Relaxed structures: P4/nmm HfSiS(001) on P-3m1 MgCl2(0001)

11 cells of HfSiS(001) on 12 of MgCl2(0001), with [130] along [11-20]; the film is strained by +2.8% and −2.8% in the plane and +0.3% along its normal. The learned potential PET-MAD placed the film on the substrate, for up to three pairs of terminations. DFT then relaxed up to 6 Å on each side of the interface, with the rest of the substrate held and the rest of the film rigid, and the same atoms of each slab alone.

The interface (96 Cl, 44 Hf, 48 Mg, 44 S and 44 Si atoms), relaxed in r2SCAN+rVV10:
276
Lattice="-10.8443 0 0 3.6148 -12.5219 0 0 0 51.2" pbc="T T F"
Cl -5.426 -11.482 6.736
Cl -1.811 -11.482 6.736
Cl 1.804 -11.482 6.736
Cl -7.233 -8.352 6.736
Cl -3.618 -8.352 6.736
Cl -0.004 -8.352 6.736
Cl -9.04 -5.221 6.736
Cl -5.426 -5.221 6.736
Cl -1.811 -5.221 6.736
Cl -7.233 -2.091 6.736
Cl -3.618 -2.091 6.736
Cl -0.004 -2.091 6.736
Mg -5.429 -9.396 8.114
Mg -1.814 -9.396 8.114
Mg 1.801 -9.396 8.114
Mg -7.236 -6.266 8.114
Mg -3.621 -6.266 8.114
Mg -0.006 -6.266 8.114
Mg -9.043 -3.135 8.114
Mg -5.429 -3.135 8.114
Mg -1.814 -3.135 8.114
Mg -7.236 -0.005 8.114
Mg -3.621 -0.005 8.114
Mg -0.006 -0.005 8.114
Cl -7.234 -10.44 9.479
Cl -3.62 -10.44 9.479
Cl -0.005 -10.44 9.479
Cl -5.427 -7.309 9.479
Cl -1.812 -7.309 9.479
Cl 1.802 -7.309 9.479
Cl -7.234 -4.178 9.479
Cl -3.62 -4.178 9.479
Cl -0.005 -4.178 9.479
Cl -9.042 -1.048 9.479
Cl -5.427 -1.048 9.479
Cl -1.812 -1.048 9.479
Cl -5.422 -11.478 12.572
Cl -1.807 -11.478 12.572
Cl 1.807 -11.478 12.572
Cl -7.229 -8.348 12.572
Cl -3.615 -8.348 12.572
Cl 0 -8.348 12.572
Cl -9.037 -5.218 12.572
Cl -5.422 -5.218 12.572
Cl -1.807 -5.218 12.572
Cl -7.229 -2.087 12.572
Cl -3.615 -2.087 12.572
Cl 0 -2.087 12.572
Mg -5.422 -9.391 13.938
Mg -1.807 -9.391 13.938
Mg 1.807 -9.391 13.938
Mg -7.23 -6.261 13.938
Mg -3.615 -6.261 13.938
Mg 0 -6.261 13.938
Mg -9.037 -3.13 13.938
Mg -5.422 -3.13 13.938
Mg -1.807 -3.13 13.938
Mg -7.229 0 13.938
Mg -3.615 0 13.938
Mg 0 0 13.938
Cl -7.23 -10.435 15.304
Cl -3.615 -10.435 15.304
Cl 0 -10.435 15.304
Cl -5.422 -7.304 15.304
Cl -1.807 -7.304 15.304
Cl 1.807 -7.304 15.304
Cl -7.229 -4.174 15.304
Cl -3.615 -4.174 15.304
Cl 0 -4.174 15.304
Cl -9.037 -1.044 15.304
Cl -5.422 -1.044 15.304
Cl -1.807 -1.044 15.304
Cl -5.422 -11.478 18.417
Cl -1.807 -11.478 18.417
Cl 1.807 -11.478 18.417
Cl -7.229 -8.348 18.417
Cl -3.615 -8.348 18.417
Cl 0 -8.348 18.417
Cl -9.037 -5.218 18.417
Cl -5.422 -5.218 18.417
Cl -1.807 -5.218 18.417
Cl -7.229 -2.087 18.417
Cl -3.615 -2.087 18.417
Cl 0 -2.087 18.417
Mg -5.422 -9.391 19.783
Mg -1.807 -9.391 19.783
Mg 1.807 -9.391 19.783
Mg -7.23 -6.261 19.783
Mg -3.615 -6.261 19.783
Mg 0 -6.261 19.783
Mg -9.037 -3.13 19.783
Mg -5.422 -3.13 19.783
Mg -1.807 -3.13 19.783
Mg -7.229 0 19.783
Mg -3.615 0 19.783
Mg 0 0 19.783
Cl -7.23 -10.435 21.149
Cl -3.615 -10.435 21.149
Cl 0 -10.435 21.149
Cl -5.422 -7.304 21.149
Cl -1.807 -7.304 21.149
Cl 1.807 -7.304 21.149
Cl -7.229 -4.174 21.149
Cl -3.615 -4.174 21.149
Cl 0 -4.174 21.149
Cl -9.037 -1.044 21.149
Cl -5.422 -1.044 21.149
Cl -1.807 -1.044 21.149
Cl -5.402 -11.467 24.249
Cl -1.811 -11.466 24.244
Cl 1.825 -11.467 24.221
Cl -7.228 -8.366 24.224
Cl -0.021 -8.363 24.244
Cl -9.058 -5.228 24.191
Cl -5.419 -5.231 24.173
Cl -1.806 -5.231 24.2
Cl -7.234 -2.069 24.192
Cl -3.596 -2.071 24.17
Cl 0.019 -2.073 24.196
Cl -3.613 -8.364 24.253
Mg -7.243 -6.264 25.545
Mg -5.418 -3.134 25.514
Mg -1.796 -3.124 25.542
Mg -7.207 -12.515 25.594
Mg -5.418 -9.384 25.63
Mg -1.809 -9.395 25.647
Mg 1.805 -9.396 25.603
Mg -3.621 -6.254 25.578
Mg -0.015 -6.263 25.59
Mg -9.036 -3.134 25.559
Mg -7.216 -0.005 25.616
Mg -3.599 -0.004 25.572
Cl 1.788 -7.303 26.944
Cl -7.228 -4.185 26.89
Cl -0.004 -4.168 26.937
Cl -3.614 -4.145 26.897
Cl -5.393 -1.082 26.927
Cl -1.778 -1.043 26.928
Cl 0.009 -10.461 26.981
Cl -7.221 -10.426 26.983
Cl -3.612 -10.444 27.021
Cl -5.444 -7.266 26.951
Cl -1.83 -7.288 26.989
Cl -9.017 -1.062 26.969
S -5.648 -11.668 30.278
S 1.912 -10.531 30.279
S -1.371 -9.387 30.279
S -4.651 -8.263 30.289
S -7.931 -7.112 30.29
S -0.378 -5.977 30.276
S -3.67 -4.851 30.3
S -6.954 -3.69 30.303
S 0.597 -2.559 30.278
S -2.698 -1.429 30.292
S -5.979 -0.273 30.295
Hf -0.223 -11.666 31.286
Hf -3.508 -10.529 31.282
Hf -6.792 -9.393 31.284
Hf 0.766 -8.253 31.282
Hf -2.518 -7.117 31.283
Hf -5.805 -5.978 31.291
Hf -9.093 -4.837 31.286
Hf -1.535 -3.701 31.286
Hf -4.823 -2.561 31.293
Hf -8.111 -1.42 31.286
Hf -0.552 -0.285 31.283
Si -4.001 -12.236 33.409
Si 1.422 -12.237 33.413
Si -7.287 -11.099 33.407
Si -1.865 -11.098 33.414
Si -5.15 -9.961 33.413
Si 0.272 -9.96 33.407
Si -3.013 -8.823 33.408
Si 2.408 -8.822 33.412
Si -6.3 -7.685 33.409
Si -0.877 -7.685 33.412
Si -4.162 -6.548 33.415
Si 1.258 -6.546 33.407
Si -7.451 -5.407 33.415
Si -2.027 -5.409 33.408
Si -5.314 -4.269 33.412
Si 0.108 -4.269 33.413
Si -8.601 -3.129 33.409
Si -3.178 -3.131 33.416
Si -6.466 -1.99 33.416
Si -1.043 -1.992 33.407
Si -9.752 -0.853 33.413
Si -4.33 -0.852 33.41
Hf -5.643 -11.668 35.562
Hf 1.915 -10.53 35.562
Hf -1.371 -9.392 35.562
Hf -4.657 -8.253 35.562
Hf -7.943 -7.115 35.562
Hf -0.385 -5.976 35.562
Hf -3.671 -4.838 35.562
Hf -6.958 -3.7 35.562
Hf 0.601 -2.561 35.562
Hf -2.686 -1.423 35.562
Hf -5.972 -0.285 35.562
S -0.221 -11.668 36.459
S -3.507 -10.53 36.459
S -6.793 -9.391 36.459
S 0.765 -8.253 36.459
S -2.521 -7.115 36.459
S -5.808 -5.976 36.459
S -9.094 -4.838 36.459
S -1.536 -3.7 36.459
S -4.822 -2.561 36.459
S -8.108 -1.423 36.459
S -0.55 -0.284 36.459
S -5.644 -11.668 38.397
S 1.915 -10.53 38.397
S -1.371 -9.391 38.397
S -4.658 -8.253 38.397
S -7.944 -7.115 38.397
S -0.386 -5.976 38.397
S -3.672 -4.838 38.397
S -6.958 -3.699 38.397
S 0.6 -2.561 38.397
S -2.686 -1.423 38.397
S -5.972 -0.284 38.397
Hf -0.221 -11.668 39.296
Hf -3.507 -10.529 39.296
Hf -6.793 -9.391 39.296
Hf 0.765 -8.253 39.296
Hf -2.521 -7.114 39.296
Hf -5.807 -5.976 39.296
Hf -9.094 -4.838 39.296
Hf -1.535 -3.699 39.296
Hf -4.822 -2.561 39.296
Hf -8.108 -1.423 39.296
Hf -0.55 -0.284 39.296
Si -4.001 -12.236 41.417
Si 1.421 -12.236 41.426
Si -7.287 -11.098 41.417
Si -1.865 -11.097 41.426
Si -5.151 -9.959 41.426
Si 0.271 -9.959 41.417
Si -3.015 -8.821 41.417
Si 2.407 -8.82 41.426
Si -6.301 -7.683 41.417
Si -0.879 -7.682 41.426
Si -4.165 -6.544 41.426
Si 1.257 -6.544 41.417
Si -7.451 -5.405 41.426
Si -2.029 -5.406 41.417
Si -5.315 -4.268 41.417
Si 0.107 -4.267 41.426
Si -8.602 -3.129 41.417
Si -3.179 -3.129 41.426
Si -6.466 -1.99 41.426
Si -1.044 -1.991 41.417
Si -9.752 -0.852 41.426
Si -4.33 -0.853 41.417
Hf -5.643 -11.667 43.538
Hf 1.915 -10.528 43.538
Hf -1.371 -9.39 43.538
Hf -4.657 -8.252 43.538
Hf -7.943 -7.113 43.538
Hf -0.385 -5.975 43.538
Hf -3.671 -4.837 43.538
Hf -6.958 -3.698 43.538
Hf 0.601 -2.56 43.538
Hf -2.686 -1.421 43.538
Hf -5.972 -0.283 43.538
S -0.222 -11.666 44.523
S -3.508 -10.528 44.523
S -6.794 -9.389 44.523
S 0.764 -8.251 44.523
S -2.522 -7.113 44.523
S -5.809 -5.974 44.523
S -9.095 -4.836 44.523
S -1.537 -3.698 44.523
S -4.823 -2.559 44.523
S -8.109 -1.421 44.523
S -0.551 -0.282 44.523

The strained slab of P4/nmm HfSiS(001) alone (44 Hf, 44 S and 44 Si atoms), relaxed in r2SCAN+rVV10:
132
Lattice="-10.8443 0 0 3.6148 -12.5219 0 0 0 28" pbc="T T F"
S -5.643 -11.669 6.857
S 1.916 -10.53 6.857
S -1.371 -9.392 6.857
S -4.657 -8.254 6.857
S -7.943 -7.115 6.857
S -0.385 -5.977 6.857
S -3.671 -4.839 6.857
S -6.957 -3.7 6.857
S 0.601 -2.562 6.857
S -2.685 -1.423 6.857
S -5.971 -0.285 6.857
Hf -0.22 -11.669 7.86
Hf -3.506 -10.53 7.86
Hf -6.793 -9.392 7.86
Hf 0.766 -8.254 7.86
Hf -2.521 -7.115 7.86
Hf -5.807 -5.977 7.86
Hf -9.093 -4.839 7.86
Hf -1.535 -3.7 7.86
Hf -4.821 -2.562 7.86
Hf -8.107 -1.424 7.86
Hf -0.549 -0.285 7.86
Si -3.999 -12.238 9.982
Si 1.423 -12.238 9.988
Si -7.286 -11.1 9.982
Si -1.863 -11.1 9.988
Si -5.15 -9.961 9.988
Si 0.273 -9.961 9.982
Si -3.014 -8.823 9.982
Si 2.409 -8.823 9.988
Si -6.3 -7.685 9.982
Si -0.878 -7.685 9.988
Si -4.164 -6.546 9.988
Si 1.259 -6.546 9.982
Si -7.45 -5.408 9.988
Si -2.028 -5.408 9.982
Si -5.314 -4.27 9.982
Si 0.108 -4.27 9.988
Si -8.6 -3.131 9.982
Si -3.178 -3.131 9.988
Si -6.464 -1.993 9.988
Si -1.042 -1.993 9.982
Si -9.75 -0.855 9.988
Si -4.328 -0.854 9.982
Hf -5.642 -11.669 12.133
Hf 1.916 -10.531 12.133
Hf -1.37 -9.393 12.133
Hf -4.657 -8.254 12.133
Hf -7.943 -7.116 12.133
Hf -0.385 -5.977 12.133
Hf -3.671 -4.839 12.133
Hf -6.957 -3.701 12.133
Hf 0.601 -2.562 12.133
Hf -2.685 -1.424 12.133
Hf -5.971 -0.286 12.133
S -0.22 -11.669 13.031
S -3.507 -10.531 13.031
S -6.793 -9.392 13.031
S 0.765 -8.254 13.031
S -2.521 -7.116 13.031
S -5.807 -5.977 13.031
S -9.093 -4.839 13.031
S -1.535 -3.701 13.031
S -4.821 -2.562 13.031
S -8.107 -1.424 13.031
S -0.549 -0.285 13.031
S -5.643 -11.669 14.969
S 1.915 -10.53 14.969
S -1.371 -9.392 14.969
S -4.657 -8.254 14.969
S -7.943 -7.115 14.969
S -0.385 -5.977 14.969
S -3.671 -4.839 14.969
S -6.957 -3.7 14.969
S 0.601 -2.562 14.969
S -2.685 -1.424 14.969
S -5.971 -0.285 14.969
Hf -0.22 -11.669 15.867
Hf -3.506 -10.53 15.867
Hf -6.793 -9.392 15.867
Hf 0.766 -8.254 15.867
Hf -2.521 -7.115 15.867
Hf -5.807 -5.977 15.867
Hf -9.093 -4.839 15.867
Hf -1.535 -3.7 15.867
Hf -4.821 -2.562 15.867
Hf -8.107 -1.423 15.867
Hf -0.549 -0.285 15.867
Si -4 -12.237 17.988
Si 1.422 -12.236 17.998
Si -7.286 -11.099 17.988
Si -1.864 -11.098 17.998
Si -5.15 -9.96 17.998
Si 0.272 -9.96 17.988
Si -3.014 -8.822 17.988
Si 2.408 -8.821 17.998
Si -6.301 -7.684 17.988
Si -0.878 -7.683 17.998
Si -4.165 -6.545 17.998
Si 1.258 -6.545 17.988
Si -7.451 -5.406 17.998
Si -2.029 -5.407 17.988
Si -5.315 -4.269 17.988
Si 0.107 -4.268 17.998
Si -8.601 -3.13 17.988
Si -3.179 -3.13 17.998
Si -6.465 -1.991 17.998
Si -1.043 -1.992 17.988
Si -9.751 -0.853 17.998
Si -4.329 -0.854 17.988
Hf -5.642 -11.668 20.11
Hf 1.916 -10.529 20.11
Hf -1.37 -9.391 20.11
Hf -4.657 -8.253 20.11
Hf -7.943 -7.114 20.11
Hf -0.385 -5.976 20.11
Hf -3.671 -4.838 20.11
Hf -6.957 -3.699 20.11
Hf 0.601 -2.561 20.11
Hf -2.685 -1.423 20.11
Hf -5.971 -0.284 20.11
S -0.221 -11.667 21.095
S -3.508 -10.529 21.095
S -6.794 -9.39 21.095
S 0.764 -8.252 21.095
S -2.522 -7.114 21.095
S -5.808 -5.975 21.095
S -9.094 -4.837 21.095
S -1.536 -3.699 21.095
S -4.822 -2.56 21.095
S -8.108 -1.422 21.095
S -0.55 -0.283 21.095
